Relaxed structures from a DFT study of interstitial H at the coincidence interface of tetragonal WSi2(110) with Ta-terminated WC-type TaN(0001)

They can include metastable forms and reference structures, such as a clean host or a free molecule. Learned potentials proposed many of the starting structures, and made any amorphous part.

A slab (HN27Si48Ta36W24), relaxed in r2SCAN with the first 30 atoms held:
136
Lattice="9.0291 0 0 4.4596 7.8509 0 0 0 35.37" pbc="T T F"
N 3.087 0.066 13.647
N 4.555 2.67 13.633
N 7.56 2.696 13.634
N 5.983 5.327 13.565
N 9.033 5.284 13.633
N 0.057 0.073 13.676
N 6.062 0.069 13.683
N 1.55 2.692 13.656
N 3.017 5.288 13.671
Ta 4.52 4.399 15.024
Ta 7.423 4.5 14.988
Ta 6.052 7.072 15.049
Ta 6.108 1.781 15.085
Ta 9.1 1.89 15.107
Ta 10.508 4.349 15.133
Ta 9.045 6.99 15.101
Ta 3.102 1.817 15.178
Ta 12.052 7.009 15.187
Si 5.632 5.585 17.247
Si 7.836 1.638 17.416
Si 10.167 2.918 17.395
Si 5.564 3.06 17.352
Si 10.132 5.704 17.4
Si 7.736 6.951 17.38
W 1.064 0.369 17.514
W 5.571 0.404 17.495
W 7.966 4.25 17.503
W 3.317 4.338 17.486
Si 3.318 1.665 17.698
Si 12.384 6.914 17.69
H 4.547 2.686 5.46
Ta 3.022 1.8 6.506
Ta 6.083 1.799 6.505
Ta 9.068 1.811 6.509
Ta 7.555 4.437 6.503
Ta 10.544 4.437 6.509
Ta 4.533 4.461 6.501
Ta 9.031 7.037 6.508
Ta 12.042 7.05 6.511
Ta 6.018 7.051 6.505
N 0.047 0.07 7.976
N 3.056 0.067 7.969
N 6.073 0.066 7.972
N 1.532 2.684 7.973
N 4.545 2.684 7.96
N 7.56 2.682 7.967
N 3.02 5.309 7.971
N 6.031 5.308 7.962
N 9.044 5.304 7.97
Ta 4.53 4.429 9.349
Ta 7.541 4.429 9.35
Ta 3.047 1.813 9.36
Ta 6.055 1.812 9.356
Ta 9.066 1.812 9.366
Ta 10.553 4.429 9.364
Ta 6.018 7.049 9.357
Ta 9.03 7.049 9.362
Ta 12.038 7.048 9.371
N 0.042 0.069 10.809
N 3.061 0.075 10.801
N 6.072 0.066 10.808
N 1.54 2.682 10.811
N 4.541 2.679 10.794
N 7.556 2.681 10.795
N 3.016 5.308 10.804
N 6.027 5.305 10.78
N 9.045 5.303 10.794
Ta 3.053 1.81 12.244
Ta 6.063 1.812 12.227
Ta 9.066 1.811 12.242
Ta 4.524 4.433 12.204
Ta 7.535 4.431 12.198
Ta 10.551 4.431 12.242
Ta 9.032 7.042 12.232
Ta 6.014 7.054 12.213
Ta 12.038 7.048 12.256
Si 6.732 1.042 19.737
W 4.485 2.361 19.749
Si 2.208 3.661 19.737
Si 6.738 3.659 19.701
Si 4.467 4.964 19.725
Si 8.975 4.958 19.728
W 6.712 6.264 19.737
Si 8.947 7.578 19.74
Si 2.203 1.023 19.799
W 8.993 2.334 19.753
W 11.207 6.27 19.761
Si 4.456 7.582 19.799
W 1.104 0.379 22.029
W 5.614 0.385 22.013
Si 3.363 1.7 22.027
Si 7.87 1.7 22.014
Si 5.601 3.001 22.029
Si 10.104 2.999 22.017
W 3.336 4.311 22.01
W 7.848 4.308 22.009
Si 5.593 5.616 22.016
Si 10.097 5.618 22.036
Si 7.821 6.914 22.011
Si 12.332 6.92 22.032
Si 2.225 1.035 24.301
Si 6.738 1.035 24.294
W 4.476 2.347 24.278
W 8.99 2.346 24.276
Si 2.214 3.657 24.295
Si 6.73 3.657 24.295
Si 4.453 4.96 24.293
Si 8.965 4.959 24.296
W 6.706 6.271 24.277
W 11.219 6.27 24.281
Si 4.442 7.581 24.303
Si 8.957 7.582 24.294
W 1.103 0.383 26.532
W 5.618 0.383 26.529
W 3.333 4.308 26.53
W 7.848 4.308 26.531
Si 3.36 1.696 26.585
Si 7.874 1.696 26.583
Si 5.592 2.996 26.583
Si 10.107 2.995 26.583
Si 5.59 5.621 26.583
Si 10.103 5.621 26.584
Si 7.821 6.92 26.583
Si 12.336 6.921 26.585
W 4.476 2.346 28.712
W 8.99 2.346 28.712
W 6.705 6.271 28.712
W 11.22 6.271 28.712
Si 2.191 1.016 28.871
Si 6.705 1.016 28.868
Si 2.246 3.676 28.868
Si 6.761 3.676 28.87
Si 4.42 4.941 28.868
Si 8.935 4.941 28.871
Si 4.476 7.601 28.871
Si 8.991 7.601 28.868

A slab (HN27Si48Ta36W24), relaxed in r2SCAN with the first 30 atoms held:
136
Lattice="9.0291 0 0 4.4596 7.8509 0 0 0 35.37" pbc="T T F"
N 3.087 0.066 13.647
N 4.555 2.67 13.633
N 7.56 2.696 13.634
N 5.983 5.327 13.565
N 9.033 5.284 13.633
N 0.057 0.073 13.676
N 6.062 0.069 13.683
N 1.55 2.692 13.656
N 3.017 5.288 13.671
Ta 4.52 4.399 15.024
Ta 7.423 4.5 14.988
Ta 6.052 7.072 15.049
Ta 6.108 1.781 15.085
Ta 9.1 1.89 15.107
Ta 10.508 4.349 15.133
Ta 9.045 6.99 15.101
Ta 3.102 1.817 15.178
Ta 12.052 7.009 15.187
Si 5.632 5.585 17.247
Si 7.836 1.638 17.416
Si 10.167 2.918 17.395
Si 5.564 3.06 17.352
Si 10.132 5.704 17.4
Si 7.736 6.951 17.38
W 1.064 0.369 17.514
W 5.571 0.404 17.495
W 7.966 4.25 17.503
W 3.317 4.338 17.486
Si 3.318 1.665 17.698
Si 12.384 6.914 17.69
H 4.515 6.173 5.539
Ta 3.048 1.813 6.511
Ta 6.056 1.812 6.51
Ta 9.068 1.827 6.511
Ta 4.533 4.418 6.498
Ta 7.557 4.424 6.503
Ta 10.543 4.424 6.511
Ta 9.031 7.049 6.511
Ta 6.032 7.056 6.5
Ta 12.028 7.055 6.504
N 0.047 0.068 7.968
N 3.065 0.072 7.967
N 6.065 0.071 7.97
N 1.536 2.686 7.977
N 4.545 2.679 7.966
N 7.556 2.684 7.971
N 3.021 5.305 7.967
N 6.03 5.304 7.959
N 9.044 5.304 7.972
Ta 4.53 4.43 9.348
Ta 7.541 4.43 9.35
Ta 3.046 1.812 9.364
Ta 6.056 1.812 9.36
Ta 9.066 1.812 9.364
Ta 10.553 4.43 9.364
Ta 6.019 7.049 9.351
Ta 9.03 7.047 9.362
Ta 12.037 7.047 9.364
N 0.042 0.068 10.805
N 3.061 0.073 10.801
N 6.073 0.065 10.808
N 1.54 2.682 10.813
N 4.541 2.68 10.798
N 7.556 2.681 10.796
N 3.017 5.309 10.803
N 6.027 5.306 10.779
N 9.045 5.303 10.797
Ta 3.053 1.81 12.245
Ta 6.063 1.811 12.227
Ta 9.066 1.81 12.241
Ta 4.524 4.433 12.203
Ta 7.535 4.431 12.198
Ta 10.551 4.431 12.242
Ta 9.033 7.041 12.232
Ta 6.014 7.054 12.211
Ta 12.038 7.048 12.255
Si 6.729 1.046 19.737
W 4.481 2.364 19.749
Si 2.205 3.664 19.737
Si 6.735 3.662 19.701
Si 4.465 4.967 19.725
Si 8.972 4.962 19.728
W 6.709 6.268 19.738
Si 8.944 7.581 19.741
Si 2.2 1.027 19.799
W 8.99 2.338 19.753
W 11.204 6.274 19.762
Si 4.453 7.586 19.8
W 1.097 0.387 22.03
W 5.608 0.392 22.014
Si 3.357 1.707 22.027
Si 7.864 1.707 22.014
Si 5.594 3.008 22.03
Si 10.098 3.006 22.017
W 3.33 4.318 22.011
W 7.842 4.316 22.01
Si 5.587 5.624 22.017
Si 10.091 5.625 22.037
Si 7.814 6.922 22.012
Si 12.326 6.927 22.033
Si 2.216 1.046 24.302
Si 6.729 1.046 24.295
W 4.467 2.357 24.279
W 8.981 2.356 24.277
Si 2.205 3.668 24.295
Si 6.721 3.668 24.296
Si 4.445 4.971 24.294
Si 8.957 4.969 24.296
W 6.697 6.281 24.278
W 11.21 6.281 24.281
Si 4.433 7.591 24.303
Si 8.948 7.592 24.294
W 1.093 0.395 26.532
W 5.607 0.395 26.53
W 3.323 4.321 26.53
W 7.837 4.32 26.531
Si 3.349 1.708 26.585
Si 7.863 1.708 26.584
Si 5.582 3.008 26.584
Si 10.096 3.007 26.584
Si 5.579 5.633 26.583
Si 10.092 5.633 26.584
Si 7.811 6.932 26.584
Si 12.325 6.933 26.586
W 4.465 2.358 28.713
W 8.979 2.358 28.713
W 6.694 6.284 28.713
W 11.208 6.283 28.713
Si 2.18 1.028 28.871
Si 6.694 1.028 28.869
Si 2.235 3.688 28.869
Si 6.749 3.688 28.871
Si 4.409 4.953 28.869
Si 8.924 4.953 28.871
Si 4.465 7.613 28.871
Si 8.979 7.614 28.869

A slab (HN27Si48Ta36W24), relaxed in r2SCAN with the first 30 atoms held:
136
Lattice="9.0291 0 0 4.4596 7.8509 0 0 0 35.37" pbc="T T F"
N 3.087 0.066 13.647
N 4.555 2.67 13.633
N 7.56 2.696 13.634
N 5.983 5.327 13.565
N 9.033 5.284 13.633
N 0.057 0.073 13.676
N 6.062 0.069 13.683
N 1.55 2.692 13.656
N 3.017 5.288 13.671
Ta 4.52 4.399 15.024
Ta 7.423 4.5 14.988
Ta 6.052 7.072 15.049
Ta 6.108 1.781 15.085
Ta 9.1 1.89 15.107
Ta 10.508 4.349 15.133
Ta 9.045 6.99 15.101
Ta 3.102 1.817 15.178
Ta 12.052 7.009 15.187
Si 5.632 5.585 17.247
Si 7.836 1.638 17.416
Si 10.167 2.918 17.395
Si 5.564 3.06 17.352
Si 10.132 5.704 17.4
Si 7.736 6.951 17.38
W 1.064 0.369 17.514
W 5.571 0.404 17.495
W 7.966 4.25 17.503
W 3.317 4.338 17.486
Si 3.318 1.665 17.698
Si 12.384 6.914 17.69
Ta 3.048 1.815 6.507
Ta 6.058 1.813 6.505
Ta 9.068 1.814 6.508
Ta 4.533 4.432 6.502
Ta 7.545 4.431 6.5
Ta 10.555 4.432 6.508
Ta 9.032 7.049 6.506
Ta 12.04 7.049 6.509
Ta 6.021 7.05 6.503
N 0.047 0.07 7.974
N 3.06 0.07 7.971
N 6.07 0.068 7.974
N 1.536 2.686 7.975
N 4.545 2.684 7.97
N 7.556 2.684 7.97
N 3.02 5.305 7.973
N 6.031 5.304 7.964
N 9.044 5.304 7.97
Ta 7.542 4.43 9.348
Ta 3.046 1.812 9.363
Ta 6.055 1.812 9.359
Ta 9.066 1.813 9.363
Ta 4.53 4.43 9.351
Ta 10.552 4.43 9.363
Ta 6.019 7.049 9.354
Ta 9.03 7.048 9.361
Ta 12.037 7.048 9.368
N 0.042 0.069 10.807
N 3.061 0.074 10.802
N 6.072 0.065 10.808
N 1.539 2.682 10.812
N 4.541 2.679 10.798
N 7.556 2.681 10.795
N 3.016 5.309 10.805
N 6.028 5.305 10.781
N 9.045 5.303 10.796
Ta 3.053 1.81 12.245
Ta 6.063 1.812 12.227
Ta 9.066 1.811 12.241
Ta 4.524 4.433 12.204
Ta 7.535 4.431 12.198
Ta 10.55 4.431 12.241
Ta 9.032 7.042 12.232
Ta 6.014 7.054 12.212
Ta 12.038 7.048 12.255
Si 6.732 1.041 19.737
W 8.994 2.334 19.749
W 4.485 2.36 19.749
Si 2.209 3.66 19.736
Si 6.738 3.658 19.702
Si 4.468 4.963 19.724
Si 8.976 4.957 19.728
W 6.712 6.264 19.735
Si 8.947 7.577 19.74
Si 2.204 1.023 19.799
W 11.208 6.27 19.761
Si 4.456 7.582 19.8
W 1.103 0.381 22.027
W 5.615 0.383 22.013
Si 3.364 1.699 22.027
Si 7.872 1.699 22.014
Si 5.602 2.999 22.029
Si 10.105 2.997 22.016
W 3.337 4.31 22.009
W 7.851 4.304 22.006
Si 5.596 5.615 22.017
Si 10.098 5.616 22.036
Si 7.82 6.912 22.012
Si 12.333 6.918 22.032
Si 2.227 1.029 24.301
Si 6.74 1.033 24.291
W 4.478 2.345 24.279
W 8.992 2.343 24.28
Si 2.215 3.655 24.292
Si 6.731 3.659 24.296
Si 4.456 4.959 24.293
Si 8.963 4.958 24.296
W 6.707 6.269 24.267
W 11.22 6.268 24.282
Si 4.447 7.577 24.303
Si 8.957 7.579 24.294
W 1.111 0.371 26.541
W 5.624 0.383 26.522
W 3.331 4.303 26.522
W 7.844 4.316 26.54
Si 3.362 1.695 26.586
Si 7.875 1.693 26.576
Si 5.594 2.993 26.584
Si 10.108 2.993 26.576
Si 5.584 5.615 26.589
Si 10.105 5.618 26.585
Si 7.83 6.922 26.59
Si 12.337 6.918 26.586
W 4.478 2.343 28.717
W 8.992 2.343 28.703
W 11.221 6.268 28.717
W 6.706 6.268 28.785
Si 2.182 1.023 28.873
Si 6.705 1.012 28.868
Si 2.249 3.674 28.868
Si 6.771 3.662 28.871
Si 4.426 4.94 28.851
Si 8.94 4.925 28.873
Si 4.473 7.612 28.872
Si 8.988 7.596 28.851
H 6.704 6.264 30.53
